Relaxed structures: amorphous SiO2/HfO2 with an oxide layer of 75% Sn and 25% Po

Each slab has the added oxide between SiO2 below and HfO2 above. Learned potentials melted, quenched and relaxed it. DFT then relaxed only its middle, for up to 12 steps.

A slab (Hf24O112Po2Si24Sn6), relaxed in r2SCAN:
168
Lattice="10.5 0 0 0 10.5 0 0 0 29" pbc="T T F"
O 2.688 8.373 5.004
O 5.634 8.903 5.044
O 8.114 7.74 5.101
O 8.917 5.226 5.336
O 0.233 7.231 5.325
O 9.83 2.774 5.548
O 2.514 5.866 5.674
Si 4.132 8.754 5.706
O 1.936 1.716 5.824
O 7.098 3.295 5.752
Si 9.237 6.753 5.764
Si 7.04 8.724 5.848
Si 1.753 7.309 5.851
O 4.581 2.198 6.014
Si 8.638 3.799 6.049
O 4.945 4.82 5.994
O 7.721 10.191 6.067
O 3.812 10.216 6.314
O 10.269 0.332 6.42
Si 0.407 1.832 6.376
Si 5.612 3.394 6.418
Si 3.354 1.25 6.525
Si 3.883 5.871 6.569
O 4.424 7.41 6.594
Si 8.854 0.055 7.18
O 9.16 6.843 7.387
O 6.888 8.104 7.369
O 1.863 7.658 7.471
O 8.757 3.938 7.676
O 0.353 2.418 7.914
O 8.46 1.379 8.03
O 5.71 3.415 8.022
O 3.043 1.366 8.094
O 3.432 5.638 8.124
Si 8.254 7.881 8.241
O 9.001 9.326 8.224
Si 9.342 2.672 8.507
Si 2.546 6.866 8.749
O 3.74 7.867 9.319
Si 5.553 2.844 9.523
O 6.168 1.355 9.569
O 8.02 7.163 9.638
Si 3.135 1.327 9.69
O 6.015 9.285 9.914
O 1.498 6.851 10
O 4.032 2.634 10.066
O 9.399 2.77 10.095
Si 4.434 8.954 10.245
O 3.731 10.399 10.159
Si 6.676 0.164 10.525
O 1.736 1.392 10.489
O 6.362 3.813 10.509
O 8.281 0.407 10.657
O 0.896 9.396 10.919
Si 8.292 6.922 11.222
Si 0.86 7.78 11.233
Si 9.023 1.716 11.279
O 9.846 7.305 11.469
Si 1.168 0.35 11.611
O 8.096 5.349 11.639
O 4.336 8.411 11.825
Si 7.197 4.043 11.87
O 7.275 7.852 11.993
O 6.189 0.192 12.064
O 10.284 1.101 12.079
O 8.077 2.672 12.23
O 1.634 7.642 12.646
O 2.2 0.166 12.851
O 3.232 5.248 12.874
Sn 5.97 8.918 13.002
O 6.14 4.194 13.09
Sn 3.371 7.148 13.368
O 0.414 5.155 13.731
O 3.877 2.799 13.84
O 5.321 7.251 13.993
Sn 2.159 4.168 14.087
Sn 3.298 0.896 14.287
Si 5.258 3.648 14.323
O 7.532 9.164 14.306
O 5.043 10.385 14.291
O 1.215 2.437 14.434
O 8.411 6.598 14.53
Po 7.154 0.935 14.711
O 6.14 2.64 15.221
O 4.612 4.772 15.27
Po 10.284 6.144 15.341
Si 7.861 7.926 15.309
O 3.153 7.317 15.386
O 8.991 1.481 15.905
Sn 0.007 2.776 16.019
O 1.8 4.569 16.043
Sn 4.97 6.566 16.045
O 2.795 0.839 16.117
O 9.423 4.469 16.059
O 6.597 7.748 16.375
O 9.017 8.253 16.363
O 6.818 0.285 16.522
O 6.096 5.465 17.611
O 1.15 2.545 17.662
O 3.762 6.348 17.818
Hf 8.058 1.097 17.931
O 1.176 6.452 17.889
O 3.668 2.887 18.031
O 9.149 2.904 18.03
Hf 2.424 4.564 17.971
O 3.928 9.622 18.022
O 1.433 9.744 17.979
Hf 2.709 0.917 18.059
O 9.296 9.973 18.066
O 8.756 6.304 18.217
Hf 8.008 8.339 18.2
Hf 2.452 8.044 18.349
O 6.662 2.561 18.431
Hf 7.742 4.471 18.414
O 6.934 10.175 18.934
O 6.29 7.81 19.249
Hf 5.173 6.16 19.429
Hf 0.008 2.731 19.544
Hf 5.044 2.936 19.507
O 1.092 4.501 19.471
Hf 10.371 6.311 19.489
Hf 5.182 9.583 19.539
Hf 0.094 9.887 19.558
O 1.301 1.101 19.718
O 4.193 1.027 19.841
O 1.119 8.039 19.848
O 3.787 4.613 19.896
O 6.403 4.603 19.938
O 9.114 8.131 19.941
O 9.159 1.129 19.98
O 9.121 4.522 20.015
O 3.821 7.923 19.973
O 5.024 2.805 21.637
O 10.275 2.797 21.639
O 5.03 6.297 21.637
O 10.279 6.3 21.636
O 5.029 9.795 21.64
O 10.278 9.797 21.639
O 2.499 2.798 21.834
O 7.749 2.799 21.833
O 2.505 6.3 21.828
O 7.754 6.3 21.836
O 2.502 9.799 21.834
O 7.752 9.797 21.83
Hf 3.615 1.049 22.123
Hf 8.866 1.049 22.123
Hf 3.618 4.549 22.121
Hf 8.866 4.549 22.122
Hf 3.621 8.049 22.123
Hf 8.87 8.049 22.124
Hf 1.029 2.797 23.223
Hf 6.278 2.799 23.22
Hf 1.036 6.298 23.218
Hf 6.283 6.298 23.223
Hf 1.033 9.796 23.222
Hf 6.286 9.797 23.221
O 2.179 1.047 23.65
O 7.429 1.047 23.646
O 10.238 1.049 23.596
O 4.989 1.054 23.592
O 2.179 4.549 23.644
O 7.428 4.547 23.647
O 4.986 4.551 23.597
O 10.239 4.551 23.593
O 2.186 8.047 23.645
O 4.994 8.048 23.597
O 7.435 8.05 23.648
O 10.245 8.05 23.596

A slab (Hf24O112Po2Si24Sn6), relaxed in r2SCAN:
168
Lattice="10.5 0 0 0 10.5 0 0 0 30" pbc="T T F"
O 8.064 9.692 5.461
O 6.904 7.275 5.702
O 8.141 2.042 5.902
O 1.685 6.778 5.972
O 9.667 7.594 5.976
O 1.143 9.414 5.966
O 4.306 6.373 6.098
Si 8.178 8.204 6.166
O 1.596 1.596 6.28
O 2.412 4.269 6.34
Si 8.206 0.493 6.456
Si 0.683 7.931 6.5
Si 2.838 5.842 6.625
O 10.346 3.455 6.654
Si 0.858 0.258 6.848
Si 5.647 7.048 6.754
Si 1.409 3.101 6.913
O 9.749 0.4 6.97
Si 8.802 3.103 6.979
O 8.108 4.556 7.154
O 5.395 8.51 7.484
O 6.993 0.261 7.55
O 7.948 8.412 7.787
O 6.148 6.028 7.902
O 0.767 7.976 8.13
O 2.857 6.079 8.219
Si 6.639 9.309 8.219
O 8.52 2.298 8.375
O 1.36 10.481 8.37
O 1.627 2.932 8.5
Si 7.375 5.182 8.471
Si 0.899 9.18 9.221
O 6.852 3.969 9.405
O 8.47 6.016 9.364
Si 7.459 2.498 9.615
O 6.174 1.553 9.817
Si 3.191 5.759 9.759
O 6.22 9.46 9.751
O 9.928 9.711 9.833
Si 2.02 3.193 10.038
O 3.309 4.157 10
O 4.529 6.429 10.396
O 1.745 8.78 10.526
O 0.67 3.841 10.642
Si 5.859 0.243 10.714
O 1.974 6.232 10.654
Po 10.11 1.016 10.845
O 2.29 1.861 10.942
O 8.402 2.117 10.869
Si 8.868 6.369 10.928
O 4.294 0.287 11.091
O 10.238 7.223 11.234
O 7.647 7.274 11.47
Si 1.347 7.464 11.479
O 9.041 4.915 11.667
Si 4.924 6.146 11.941
Si 3.464 1.338 12.012
O 5.968 4.888 12.039
O 6.694 10.443 12.043
Si 10.418 4.16 12.063
O 4.364 2.678 12.239
O 9.497 0.281 12.579
O 10.354 2.639 12.671
Hf 6.808 8.555 12.665
O 5.049 7.536 12.772
O 2.05 7.692 12.905
Si 4.932 3.984 12.957
O 0.773 5.143 12.988
O 3.842 5.315 12.952
O 2.913 0.699 13.356
Si 9.689 1.512 13.745
O 7.574 8.143 14.278
O 8.455 2.185 14.446
O 5.497 3.652 14.373
Sn 3.254 7.135 14.449
Si 0.437 5.5 14.575
O 0.219 0.848 14.746
O 10.008 6.799 14.665
O 10.328 4.138 15.145
O 1.949 5.792 15.193
O 5.286 10.441 15.215
Sn 3.352 0.334 15.321
O 2.934 8.722 15.652
O 7.414 4.865 15.816
Sn 8.83 7.97 15.759
O 3.853 2.259 15.86
Si 5.248 3.067 15.866
O 4.687 6.87 15.886
Hf 8.692 3.412 16.13
O 8.305 9.986 16.116
O 6.565 2.282 16.365
Hf 0.013 0.156 16.633
Hf 6.56 0.231 16.736
O 1.972 0.463 16.672
O 4.834 4.347 16.831
Sn 6.296 5.9 17.047
O 10.293 8.619 16.959
Po 2.611 4.323 17.174
O 7.735 7.337 17.236
O 9.307 1.663 17.372
O 9.641 4.309 17.623
Sn 3.749 7.993 17.582
O 4.976 9.669 17.82
O 2.654 6.148 18.006
O 5.264 6.936 18.459
O 6.646 0.974 18.652
O 0.071 6.596 18.706
O 0.274 10.436 18.667
O 1.765 3.416 18.751
O 7.054 4.957 18.755
Sn 9.545 8.28 18.973
O 2.579 8.438 19.218
Hf 9.118 1.16 19.346
O 4.458 3.262 19.32
Hf 9.187 5.003 19.318
O 8.38 9.78 19.41
Hf 5.2 10.455 19.774
O 8.4 3.02 19.863
O 8.32 6.904 19.914
O 3.282 0.667 19.962
Hf 6.333 3.318 20.067
Hf 1.58 6.606 20.109
Hf 6.377 6.815 20.2
Hf 1.565 10.236 20.19
Hf 2.849 3.335 20.423
O 2.915 5.222 20.597
O 0.413 8.47 20.638
O 5.509 8.613 20.638
O 0.231 1.334 20.674
O 0.181 5.109 20.717
O 5.647 1.577 20.845
O 5.683 5.067 20.829
O 1.555 3.298 22.358
O 6.811 3.294 22.366
O 1.56 6.793 22.358
O 6.81 6.788 22.363
O 1.555 10.291 22.357
O 6.804 10.297 22.364
O 9.525 10.294 22.549
O 4.28 3.294 22.551
O 9.531 3.298 22.562
O 4.283 6.794 22.559
O 9.532 6.797 22.554
O 4.279 10.296 22.56
Hf 0.141 1.544 22.838
Hf 5.396 1.546 22.849
Hf 0.146 5.048 22.843
Hf 5.397 5.043 22.846
Hf 0.145 8.547 22.839
Hf 5.393 8.545 22.846
Hf 2.807 3.293 23.942
Hf 2.807 6.793 23.945
Hf 8.06 6.794 23.947
Hf 2.804 10.293 23.944
Hf 8.059 10.293 23.946
Hf 8.059 3.295 23.952
O 1.508 1.544 24.31
O 6.761 1.548 24.325
O 1.51 5.049 24.32
O 6.762 5.044 24.324
O 1.512 8.546 24.314
O 6.764 8.543 24.316
O 3.95 1.548 24.37
O 9.203 1.54 24.366
O 3.952 5.04 24.365
O 9.205 5.049 24.371
O 3.953 8.543 24.37
O 9.206 8.546 24.367

A slab (Hf24O112Po2Si24Sn6), relaxed in r2SCAN:
168
Lattice="10.5 0 0 0 10.5 0 0 0 30" pbc="T T F"
O 3.106 8.949 5.49
O 0.48 10.253 5.519
O 5.95 8.423 5.641
O 4.925 0.256 5.971
O 8.492 9.428 6.078
O 8.967 1.576 6.219
Si 4.584 9.181 6.168
Si 1.683 9.349 6.213
O 7.892 6.78 6.316
Si 9.61 0.079 6.397
Si 7.364 8.308 6.485
O 0.907 7.991 6.606
O 6.48 2.259 6.734
O 8.209 4.13 6.909
O 10.202 5.732 7.029
Si 8.014 2.541 7.141
Si 5.309 1.259 7.175
Si 8.597 5.654 7.26
O 3.987 2.076 7.543
O 2.145 10.183 7.525
Si 0.682 6.831 7.685
O 4.511 8.769 7.762
O 10.131 0.107 7.955
O 2.105 6.207 8.056
O 7.072 8.589 8.069
O 5.833 0.377 8.437
Si 1.116 0.447 8.518
O 1.533 2.036 8.503
O 8.243 2.182 8.713
Si 3.064 2.583 8.741
Si 5.747 9.278 8.707
O 3.358 4.165 8.809
O 8.265 6.064 8.81
O 0.012 7.313 9.089
Si 2.675 5.5 9.376
Si 9.162 6.853 9.868
O 1.225 10.415 10.041
O 3.641 1.892 10.115
O 3.592 6.676 10.096
Si 7.793 1.864 10.194
O 8.049 0.283 10.286
O 8.399 8.173 10.293
O 5.67 8.948 10.271
O 6.256 2.331 10.464
O 1.662 5.045 10.591
Si 4.892 1.771 11.146
O 9.378 5.905 11.122
Si 8.409 9.497 11.144
O 8.775 2.65 11.187
O 1.606 8.14 11.297
Si 3.092 7.493 11.443
Si 0.975 9.638 11.428
O 9.884 9.642 11.809
O 5.107 0.368 11.859
Si 5.546 9.249 11.956
O 3.978 8.641 12.079
Si 1.786 5.11 12.231
O 7.268 9.414 12.275
O 4.566 2.81 12.372
O 5.982 7.173 12.436
O 3.037 6.191 12.49
Po 5.419 5.192 12.676
Si 9.431 5.787 12.747
Si 8.765 2.791 12.809
O 2.212 3.698 12.834
O 1.506 10.387 12.767
O 0.534 5.691 13.014
O 8.742 4.372 13.095
O 7.448 2.006 13.335
O 10.179 2.26 13.379
O 8.734 7.035 13.444
Si 3.483 3.045 13.609
O 5.663 9.389 13.891
Sn 0.066 0.517 14.09
O 6.629 5.237 14.216
Sn 6.931 7.484 14.233
O 4.264 4.32 14.324
Sn 7 0.357 14.383
O 3.116 1.785 14.448
Po 3.117 10.109 14.739
O 8.863 10.397 14.718
O 5.272 6.921 15.262
O 2.598 7.978 15.257
O 1.308 0.104 15.516
O 5.724 1.255 15.568
O 7.635 8.449 15.746
O 10.221 6.137 15.99
Hf 5.462 4.984 16.201
Hf 1.38 6.956 16.592
Sn 4.174 7.779 16.646
O 3.961 9.839 16.588
O 3.517 5.818 16.759
O 7.263 5.838 16.788
Si 5.477 2.126 16.926
O 4.253 3.251 16.893
Sn 8.816 7.294 16.878
O 0.167 8.479 16.949
O 6.653 3.288 16.959
O 2.513 8.082 18.107
O 5.241 1.104 18.186
O 9.231 0.732 18.327
O 5.212 8.235 18.266
O 5.381 5.267 18.41
O 1.543 5.778 18.377
O 1.714 3.237 18.489
O 9.071 3.394 18.485
O 8.674 8.541 18.46
O 1.911 0.214 18.611
Hf 3.397 4.455 18.581
Hf 7.439 4.618 18.552
O 9.106 5.965 18.581
Hf 10.453 9.76 18.595
Hf 3.704 9.745 18.819
Sn 0.137 4.427 19.076
O 6.995 3.042 19.802
Hf 8.871 1.779 19.939
O 3.8 2.955 19.879
Hf 1.859 1.772 19.993
Hf 1.932 7.148 20.041
Hf 5.443 7.077 20.003
O 0.229 8.261 20.015
Hf 5.538 1.773 20.124
Hf 8.735 7.346 20.122
O 3.52 5.696 20.285
O 7.205 5.705 20.345
O 3.672 8.311 20.328
O 3.751 0.463 20.449
O 0.15 2.898 20.433
O 6.963 8.189 20.418
O 0.125 0.417 20.471
O 7.176 0.599 20.526
O 0.275 5.737 20.58
O 1.909 1.596 22.14
O 5.41 1.595 22.144
O 8.91 1.597 22.143
O 1.911 6.848 22.149
O 5.41 6.843 22.146
O 8.914 6.848 22.146
O 1.913 4.32 22.338
O 5.412 4.317 22.34
O 8.913 4.32 22.343
O 1.913 9.569 22.341
O 5.413 9.567 22.338
O 8.912 9.569 22.34
Hf 0.161 0.183 22.625
Hf 3.664 0.181 22.623
Hf 7.164 0.183 22.627
Hf 0.163 5.435 22.631
Hf 3.663 5.434 22.629
Hf 7.163 5.432 22.628
Hf 1.912 2.845 23.726
Hf 5.412 2.845 23.73
Hf 8.912 2.845 23.729
Hf 1.911 8.098 23.734
Hf 5.412 8.096 23.73
Hf 8.912 8.097 23.731
O 3.662 1.55 24.094
O 7.163 1.549 24.101
O 0.162 1.55 24.096
O 0.161 6.802 24.105
O 3.664 6.8 24.102
O 7.163 6.8 24.099
O 0.165 3.99 24.153
O 3.662 3.991 24.154
O 7.161 3.991 24.155
O 0.162 9.244 24.153
O 3.663 9.242 24.154
O 7.16 9.242 24.154

A slab (Hf24O112Po2Si24Sn6), relaxed in r2SCAN:
168
Lattice="10.5 0 0 0 10.5 0 0 0 29" pbc="T T F"
O 5.563 3.87 5
O 8.309 4.967 5.014
O 2.836 3.386 5.234
O 0.028 6.51 5.274
O 0.514 9.245 5.389
O 0.252 3.848 5.497
O 1.137 1.319 5.692
Si 7.028 4.199 5.702
Si 9.777 5.136 5.736
O 6.629 0.207 5.894
O 9.182 0.542 5.913
O 7.637 2.713 5.91
Si 4.324 3.213 5.876
O 4.456 1.588 6.005
Si 1.472 2.885 5.971
Si 0.607 7.782 6.104
O 4.326 9.26 6.053
Si 0.201 0.11 6.225
Si 5.103 0.162 6.446
Si 7.81 1.194 6.41
O 2.194 7.564 6.422
O 6.644 5.121 6.997
Si 3.623 8.075 6.993
O 4.559 6.758 7.206
O 4.365 4.037 7.299
O 9.522 5.233 7.323
O 10.154 7.907 7.427
O 1.792 2.909 7.562
Si 5.218 5.362 7.765
O 0.399 10.289 7.846
O 7.838 1.337 8.012
O 5.194 0.178 8.054
O 3.38 8.829 8.418
Si 10.381 8.952 8.659
O 1.056 4.887 8.928
Si 9.927 5.002 8.855
Si 1.84 3.484 9.063
O 9.045 3.669 9.153
Si 4.331 9.895 9.186
Si 8.301 2.234 9.251
O 5.26 5.248 9.364
O 0.893 8.163 9.678
O 9.117 9.252 9.693
O 3.234 3.53 9.884
O 7.077 6.939 9.932
O 6.888 2.497 9.952
O 0.928 2.574 9.989
O 9.677 6.165 9.957
O 9.264 1.288 10.114
O 5.413 9.13 10.08
O 3.447 0.286 10.185
Si 6.135 5.772 10.605
Si 0.267 7.096 10.76
Si 6.294 8.072 10.839
Si 0.122 1.607 10.936
O 0.998 0.25 11.145
Si 8.892 9.238 11.331
Si 6.572 2.969 11.443
Si 3.57 3.191 11.448
O 6.745 4.59 11.489
O 1.337 6.234 11.546
Si 2.575 0.42 11.556
O 5.376 6.897 11.577
O 5.048 2.555 11.684
O 7.373 8.837 11.718
O 9.919 8.054 11.862
O 2.656 1.985 12.026
O 10.14 2.275 12.33
O 3.546 4.449 12.415
O 9.075 10.466 12.357
O 7.492 2.217 12.505
O 3.035 9.98 12.755
Si 8.865 1.486 12.975
Po 2.771 6.298 13.072
O 1.652 8.047 13.772
O 9.033 6.441 14.142
O 1.516 5.223 14.248
Sn 10.255 7.98 14.329
O 8.834 1.409 14.538
O 5.06 0.288 14.574
Sn 2.356 9.816 14.669
Po 4.26 2.093 14.836
O 2.456 1.321 14.998
O 0.39 9.857 15.09
O 3.594 6.561 15.203
O 8.713 8.697 15.47
O 6.812 5.165 15.768
Sn 7.976 6.781 15.783
O 6.142 7.731 15.781
Hf 9.101 0.231 16.093
O 0.443 7.119 16.11
Hf 5.617 9.633 16.148
Sn 1.927 5.694 16.161
O 3.488 9.175 16.198
Hf 5.091 5.864 16.357
O 3.519 4.385 16.46
O 7.169 0.22 16.552
O 4.559 1.986 16.805
O 9.893 1.748 17.134
O 8.778 6.716 17.682
O 1.401 4.435 17.881
O 2.049 6.856 17.935
Hf 10.498 7.962 17.92
O 4.806 6.965 17.983
O 9.352 9.624 17.983
O 5.448 4.54 18.123
O 5.054 9.659 18.134
Hf 3.519 3.198 18.171
Sn 3.399 8.42 18.338
O 1.614 9.387 18.286
O 8.623 3.978 18.403
Hf 0.008 2.964 18.499
O 2.021 1.97 18.715
Sn 6.782 3.15 18.705
O 7.322 1.347 19.183
O 4.955 2.197 19.294
Hf 8.647 5.727 19.607
O 10.457 6.846 19.595
Hf 8.792 0.025 19.71
Hf 5.433 0.284 19.742
Hf 1.736 5.72 19.722
Hf 1.532 0.281 19.76
O 10.263 1.481 19.838
Hf 5.224 5.95 19.775
O 6.995 6.784 19.808
O 3.404 4.429 19.951
O 3.417 7.093 20.054
O 3.477 9.952 20.136
O 0.077 4.36 20.199
O 6.903 4.335 20.29
O 10.492 9.503 20.299
O 7.015 9.624 20.26
O 1.721 0.293 21.86
O 5.226 0.29 21.859
O 8.725 0.294 21.86
O 1.73 5.543 21.873
O 5.229 5.542 21.873
O 8.732 5.547 21.879
O 1.725 3.016 22.064
O 5.228 3.015 22.061
O 8.728 3.019 22.068
O 1.73 8.263 22.056
O 5.228 8.261 22.057
O 8.729 8.266 22.065
Hf 3.479 9.379 22.339
Hf 6.977 9.379 22.343
Hf 10.48 9.381 22.341
Hf 3.478 4.131 22.353
Hf 6.978 4.133 22.358
Hf 10.478 4.134 22.36
Hf 1.724 1.541 23.447
Hf 5.226 1.541 23.446
Hf 8.725 1.541 23.449
Hf 1.731 6.796 23.454
Hf 5.229 6.795 23.456
Hf 8.731 6.798 23.461
O 3.476 0.248 23.811
O 6.974 0.246 23.816
O 10.473 0.246 23.816
O 3.481 5.5 23.828
O 6.979 5.5 23.833
O 10.486 5.5 23.836
O 3.476 2.689 23.877
O 6.974 2.688 23.88
O 10.476 2.688 23.882
O 3.479 7.945 23.875
O 6.977 7.943 23.877
O 10.483 7.944 23.875

A slab (Hf24O112Po2Si24Sn6), relaxed in r2SCAN:
168
Lattice="10.5 0 0 0 10.5 0 0 0 29" pbc="T T F"
O 8.124 0.929 5.101
O 7.974 6.078 5.245
O 9.106 3.44 5.301
O 7.489 8.835 5.318
O 5.513 0.102 5.414
O 0.269 1.223 5.373
Si 9.298 1.867 5.739
Si 7.098 10.354 5.763
O 2.879 0.58 5.913
O 4.642 2.486 6.006
Si 8.251 4.642 6.023
O 5.643 7.14 6.038
Si 7.268 7.373 5.998
O 6.774 4.021 6.223
O 1.047 9.253 6.178
Si 1.318 0.357 6.293
Si 4.408 0.924 6.297
O 4.247 4.987 6.26
O 2.831 7.26 6.357
Si 5.257 3.793 6.692
Si 4.265 6.544 6.68
Si 1.547 7.996 7.084
O 7.22 0.104 7.374
O 9.171 1.807 7.359
O 9.016 5.047 7.412
O 0.276 7.023 7.366
O 8.074 7.434 7.432
O 1.049 0.831 7.83
O 4.71 0.629 7.887
Si 9.333 6.546 7.986
O 5.75 8.758 8.191
O 5.366 3.629 8.305
O 4.401 6.579 8.302
Si 6.03 10.327 8.428
Si 10.263 1.562 8.511
O 2.059 8.61 8.491
O 2.837 3.448 8.864
O 0.287 2.893 9.247
Si 5.125 7.679 9.223
Si 4.337 3.27 9.489
O 9.284 6.725 9.593
O 9.504 0.689 9.661
O 6.5 0.174 9.895
Si 1.609 3.477 9.961
Si 2.531 8.734 10.017
O 4.447 1.78 10.078
O 6.14 6.918 10.208
O 4.132 8.528 10.16
O 1.244 5.014 10.3
O 2.197 10.183 10.589
O 4.739 4.17 10.827
O 1.893 7.525 10.847
O 9.763 8.975 10.977
Si 9.393 0.044 11.126
Si 9.355 7.421 11.051
O 2.091 2.685 11.306
Si 6.494 0.854 11.362
O 6.746 2.476 11.406
Si 1.357 6.144 11.443
Sn 3.319 1.012 11.48
Si 6.573 6.645 11.729
O 7.941 0.223 11.892
Si 5.929 3.788 11.875
O 6.897 5.08 11.949
O 7.961 7.463 11.9
O 10.361 6.543 11.956
O 10.468 0.731 12.112
O 5.179 0.458 12.232
O 2.337 5.629 12.604
O 5.499 7.205 12.808
O 2.459 0.706 13.238
Si 0.863 0.827 13.432
O 5.358 3.56 13.422
O 0.636 2.313 14.137
Po 2.169 4.233 14.12
O 7.77 2.95 14.227
O 0.27 4.835 14.249
O 7.862 6.7 14.586
Sn 4.713 7.4 14.557
Po 8.068 8.698 14.555
O 0.219 10.333 14.565
Si 6.214 2.956 14.71
O 3.646 8.96 14.848
Sn 9.574 3.363 14.92
O 3.176 6.122 14.959
O 5.547 1.58 15.189
O 6.248 9.007 15.48
Hf 4.255 0.123 15.709
O 2.543 0.881 15.974
O 6.103 3.973 16.036
O 9.201 8.721 16.133
Sn 7.381 5.705 16.247
O 5.573 6.656 16.224
Sn 0.598 0.656 16.342
O 2.101 4.169 16.334
O 9.005 4.569 16.397
O 9.573 2.05 16.476
Sn 2.564 6.117 16.859
O 4.588 10.036 17.631
O 0.867 6.702 17.669
O 7.614 7.178 17.69
Hf 5.701 8.27 17.704
O 3.787 7.423 17.86
O 0.224 9.898 17.875
O 1.171 1.688 17.957
O 7.352 4.756 18.13
O 3.851 4.851 18.08
Hf 5.608 3.603 18.204
Hf 9.176 8.603 18.172
O 7.434 9.643 18.187
Hf 9.079 3.372 18.295
O 4.197 2.201 18.403
Hf 2.301 3.258 18.515
O 0.419 4.155 18.501
O 7.04 2.229 18.582
O 9.375 1.758 19.467
O 5.769 7.263 19.529
Hf 3.854 0.494 19.556
Hf 0.623 0.597 19.603
Hf 7.585 0.564 19.6
Hf 0.587 5.956 19.57
O 9.33 7.108 19.576
Hf 7.522 6.07 19.66
Hf 3.882 6.23 19.694
O 2.279 1.883 20.048
O 5.685 4.602 20.019
O 2.174 7.076 20.003
O 9.271 9.799 20.031
O 2.28 9.853 20.001
O 2.329 4.603 20.084
O 9.002 4.583 20.057
O 5.7 10.284 20.103
O 0.48 0.532 21.725
O 3.98 0.539 21.722
O 7.48 0.539 21.724
O 0.484 5.782 21.729
O 3.981 5.79 21.726
O 7.48 5.791 21.729
O 0.482 3.256 21.919
O 3.981 3.264 21.922
O 7.484 3.265 21.917
O 0.481 8.506 21.91
O 3.982 8.512 21.924
O 7.48 8.513 21.922
Hf 2.231 4.377 22.212
Hf 5.732 4.381 22.207
Hf 9.234 4.379 22.21
Hf 2.23 9.626 22.203
Hf 5.73 9.629 22.209
Hf 9.232 9.628 22.204
Hf 0.48 1.788 23.31
Hf 3.98 1.791 23.308
Hf 7.481 1.795 23.306
Hf 0.481 7.043 23.308
Hf 3.98 7.041 23.313
Hf 7.48 7.045 23.313
O 2.229 0.496 23.675
O 5.728 0.501 23.678
O 9.23 0.498 23.677
O 2.229 2.938 23.74
O 5.733 2.941 23.732
O 9.231 2.94 23.737
O 2.233 5.749 23.683
O 5.729 5.75 23.681
O 9.231 5.75 23.682
O 2.226 8.191 23.734
O 5.731 8.192 23.741
O 9.234 8.193 23.733
